Relaxed structures: Cs4PdPtH4

In Cs4PdPtH4, every Cs atom was replaced by Na, K or Rb. Each began in the structure of Cs4PdPtH4, and the atoms and the lattice relaxed within its symmetry.

Cs4PdPtH4 (Cmmm), relaxed in r2SCAN (our DFT code):
{"group": "Cmmm", "cell": {"a": 6.332, "b": 13.308, "c": 6.333}, "sites": [["Cs", "4i", 0, 0.3632, 0], ["Cs", "4j", 0, 0.1368, 0.5], ["H", "4i", 0, 0.125, 0], ["H", "4j", 0, 0.3731, 0.5], ["Pd", "2c", 0, 0.5, 0.5], ["Pt", "2a", 0, 0, 0]]}

Cs4PdPtH4 (Cmmm), relaxed in mBEEF (VASP):
{"group": "Cmmm", "cell": {"a": 6.518, "b": 13.598, "c": 6.518}, "sites": [["Cs", "4i", 0, 0.3646, 0], ["Cs", "4j", 0, 0.1353, 0.5], ["H", "4i", 0, 0.1216, 0], ["H", "4j", 0, 0.376, 0.5], ["Pd", "2c", 0, 0.5, 0.5], ["Pt", "2a", 0, 0, 0]]}

Cs4PdPtH4 (Cmmm), relaxed in optB88-vdW (CP2K):
{"group": "Cmmm", "cell": {"a": 6.326, "b": 13.28, "c": 6.327}, "sites": [["Cs", "4i", 0, 0.3606, 0], ["Cs", "4j", 0, 0.139, 0.5], ["H", "4i", 0, 0.1269, 0], ["H", "4j", 0, 0.3711, 0.5], ["Pd", "2c", 0, 0.5, 0.5], ["Pt", "2a", 0, 0, 0]]}

Na4PdPtH4 (Cmmm), relaxed in PBEsol (our DFT code):
{"group": "Cmmm", "cell": {"a": 5.008, "b": 11.167, "c": 5.005}, "sites": [["H", "4i", 0, 0.1488, 0], ["H", "4j", 0, 0.3496, 0.5], ["Na", "4i", 0, 0.3628, 0], ["Na", "4j", 0, 0.1383, 0.5], ["Pd", "2c", 0, 0.5, 0.5], ["Pt", "2a", 0, 0, 0]]}

Na4PdPtH4 (Cmmm), relaxed in r2SCAN+SOC (our DFT code):
{"group": "Cmmm", "cell": {"a": 5.035, "b": 11.134, "c": 5.031}, "sites": [["H", "4i", 0, 0.1489, 0], ["H", "4j", 0, 0.3486, 0.5], ["Na", "4i", 0, 0.363, 0], ["Na", "4j", 0, 0.1381, 0.5], ["Pd", "2c", 0, 0.5, 0.5], ["Pt", "2a", 0, 0, 0]]}

Na4PdPtH4 (Cmmm), relaxed in mBEEF (VASP):
{"group": "Cmmm", "cell": {"a": 5.054, "b": 11.138, "c": 5.015}, "sites": [["H", "4i", 0, 0.148, 0], ["H", "4j", 0, 0.3495, 0.5], ["Na", "4i", 0, 0.3662, 0], ["Na", "4j", 0, 0.137, 0.5], ["Pd", "2c", 0, 0.5, 0.5], ["Pt", "2a", 0, 0, 0]]}

Na4PdPtH4 (Cmmm), relaxed in optB88-vdW (CP2K):
{"group": "Cmmm", "cell": {"a": 5.07, "b": 11.136, "c": 5.072}, "sites": [["H", "4i", 0, 0.1509, 0], ["H", "4j", 0, 0.3467, 0.5], ["Na", "4i", 0, 0.3627, 0], ["Na", "4j", 0, 0.1377, 0.5], ["Pd", "2c", 0, 0.5, 0.5], ["Pt", "2a", 0, 0, 0]]}

K4PdPtH4 (Cmmm), relaxed in PBEsol (our DFT code):
{"group": "Cmmm", "cell": {"a": 5.734, "b": 12.148, "c": 5.733}, "sites": [["H", "4i", 0, 0.1371, 0], ["H", "4j", 0, 0.3613, 0.5], ["K", "4i", 0, 0.3663, 0], ["K", "4j", 0, 0.1338, 0.5], ["Pd", "2c", 0, 0.5, 0.5], ["Pt", "2a", 0, 0, 0]]}

K4PdPtH4 (Cmmm), relaxed in r2SCAN+SOC (our DFT code):
{"group": "Cmmm", "cell": {"a": 5.804, "b": 12.171, "c": 5.803}, "sites": [["H", "4i", 0, 0.1365, 0], ["H", "4j", 0, 0.361, 0.5], ["K", "4i", 0, 0.3664, 0], ["K", "4j", 0, 0.1334, 0.5], ["Pd", "2c", 0, 0.5, 0.5], ["Pt", "2a", 0, 0, 0]]}

K4PdPtH4 (Cmmm), relaxed in mBEEF (VASP):
{"group": "Cmmm", "cell": {"a": 5.923, "b": 12.271, "c": 5.922}, "sites": [["H", "4i", 0, 0.1348, 0], ["H", "4j", 0, 0.3626, 0.5], ["K", "4i", 0, 0.3667, 0], ["K", "4j", 0, 0.1333, 0.5], ["Pd", "2c", 0, 0.5, 0.5], ["Pt", "2a", 0, 0, 0]]}

K4PdPtH4 (Cmmm), relaxed in optB88-vdW (CP2K):
{"group": "Cmmm", "cell": {"a": 5.775, "b": 12.116, "c": 5.775}, "sites": [["H", "4i", 0, 0.1391, 0], ["H", "4j", 0, 0.3585, 0.5], ["K", "4i", 0, 0.3645, 0], ["K", "4j", 0, 0.1352, 0.5], ["Pd", "2c", 0, 0.5, 0.5], ["Pt", "2a", 0, 0, 0]]}

Rb4PdPtH4 (Cmmm), relaxed in PBEsol (our DFT code):
{"group": "Cmmm", "cell": {"a": 5.987, "b": 12.602, "c": 5.988}, "sites": [["H", "4i", 0, 0.1323, 0], ["H", "4j", 0, 0.3662, 0.5], ["Pd", "2c", 0, 0.5, 0.5], ["Pt", "2a", 0, 0, 0], ["Rb", "4i", 0, 0.3658, 0], ["Rb", "4j", 0, 0.1341, 0.5]]}

Rb4PdPtH4 (Cmmm), relaxed in r2SCAN+SOC (our DFT code):
{"group": "Cmmm", "cell": {"a": 6.081, "b": 12.667, "c": 6.082}, "sites": [["H", "4i", 0, 0.1312, 0], ["H", "4j", 0, 0.3664, 0.5], ["Pd", "2c", 0, 0.5, 0.5], ["Pt", "2a", 0, 0, 0], ["Rb", "4i", 0, 0.3656, 0], ["Rb", "4j", 0, 0.1341, 0.5]]}

Rb4PdPtH4 (Cmmm), relaxed in mBEEF (VASP):
{"group": "Cmmm", "cell": {"a": 6.225, "b": 12.833, "c": 6.226}, "sites": [["H", "4i", 0, 0.129, 0], ["H", "4j", 0, 0.3685, 0.5], ["Pd", "2c", 0, 0.5, 0.5], ["Pt", "2a", 0, 0, 0], ["Rb", "4i", 0, 0.3663, 0], ["Rb", "4j", 0, 0.1335, 0.5]]}

Rb4PdPtH4 (Cmmm), relaxed in optB88-vdW (CP2K):
{"group": "Cmmm", "cell": {"a": 6.057, "b": 12.623, "c": 6.057}, "sites": [["H", "4i", 0, 0.1336, 0], ["H", "4j", 0, 0.3642, 0.5], ["Pd", "2c", 0, 0.5, 0.5], ["Pt", "2a", 0, 0, 0], ["Rb", "4i", 0, 0.3635, 0], ["Rb", "4j", 0, 0.136, 0.5]]}

Rb4PdPtH4 (Cmmm), held on the lattice of Cs4PdPtH4, relaxed in r2SCAN (our DFT code):
{"group": "Cmmm", "cell": {"a": 6.332, "b": 13.308, "c": 6.333}, "sites": [["H", "4i", 0, 0.1256, 0], ["H", "4j", 0, 0.3723, 0.5], ["Pd", "2c", 0, 0.5, 0.5], ["Pt", "2a", 0, 0, 0], ["Rb", "4i", 0, 0.3712, 0], ["Rb", "4j", 0, 0.1292, 0.5]]}

Rb4PdPtH4 (Cmmm), held on the lattice of Cs4PdPtH4, relaxed in PBEsol (our DFT code):
{"group": "Cmmm", "cell": {"a": 6.196, "b": 13.11, "c": 6.197}, "sites": [["H", "4i", 0, 0.1275, 0], ["H", "4j", 0, 0.371, 0.5], ["Pd", "2c", 0, 0.5, 0.5], ["Pt", "2a", 0, 0, 0], ["Rb", "4i", 0, 0.3703, 0], ["Rb", "4j", 0, 0.1301, 0.5]]}

Rb4PdPtH4 (Cmmm), held on the lattice of Cs4PdPtH4, relaxed in r2SCAN+SOC (our DFT code):
{"group": "Cmmm", "cell": {"a": 6.329, "b": 13.302, "c": 6.331}, "sites": [["H", "4i", 0, 0.1254, 0], ["H", "4j", 0, 0.3723, 0.5], ["Pd", "2c", 0, 0.5, 0.5], ["Pt", "2a", 0, 0, 0], ["Rb", "4i", 0, 0.3712, 0], ["Rb", "4j", 0, 0.1292, 0.5]]}

Rb4PdPtH4 (Cmmm), held on the lattice of Cs4PdPtH4, relaxed in mBEEF (VASP):
{"group": "Cmmm", "cell": {"a": 6.515, "b": 13.608, "c": 6.515}, "sites": [["H", "4i", 0, 0.1221, 0], ["H", "4j", 0, 0.3753, 0.5], ["Pd", "2c", 0, 0.5, 0.5], ["Pt", "2a", 0, 0, 0], ["Rb", "4i", 0, 0.3724, 0], ["Rb", "4j", 0, 0.1281, 0.5]]}

Rb4PdPtH4 (Cmmm), held on the lattice of Cs4PdPtH4, relaxed in optB88-vdW (CP2K):
{"group": "Cmmm", "cell": {"a": 6.327, "b": 13.279, "c": 6.326}, "sites": [["H", "4i", 0, 0.1276, 0], ["H", "4j", 0, 0.3701, 0.5], ["Pd", "2c", 0, 0.5, 0.5], ["Pt", "2a", 0, 0, 0], ["Rb", "4i", 0, 0.3686, 0], ["Rb", "4j", 0, 0.1316, 0.5]]}
